Relaxed surfaces of MoTaITe3 (Pmna)

Miller indices refer to the conventional cell with roughly a = 7.3 Å, b = 6.3 Å, c = 14.3 Å. A slab's termination, or an adsorbate's site, needn't be the most stable one. Unless it was free, the lattice is the bulk crystal's, which may come from another functional.

A (001) slab (4 I, 4 Mo, 4 Ta and 12 Te atoms), relaxed in r2SCAN+rVV10:
24
Lattice="6.2579 0 0 0 7.1889 0 0 0 25.7158" pbc="T T F"
I 1.018 3.594 7.44
Te 1.012 0 7.483
Te 4.192 1.78 7.481
Te 4.192 5.409 7.481
Mo 5.194 0 9.295
Ta 2.12 1.799 9.282
Mo 5.195 3.594 9.271
Ta 2.12 5.39 9.282
I 1.022 0 11.123
Te 4.191 1.814 11.088
Te 1.013 3.594 11.085
Te 4.191 5.374 11.088
I 5.236 0 14.593
Te 2.067 1.814 14.628
Te 5.245 3.594 14.631
Te 2.067 5.374 14.628
Mo 1.064 0 16.421
Ta 4.138 1.799 16.434
Mo 1.063 3.594 16.445
Ta 4.138 5.39 16.434
Te 5.246 0 18.233
Te 2.066 1.78 18.235
Te 2.066 5.409 18.235
I 5.24 3.594 18.276
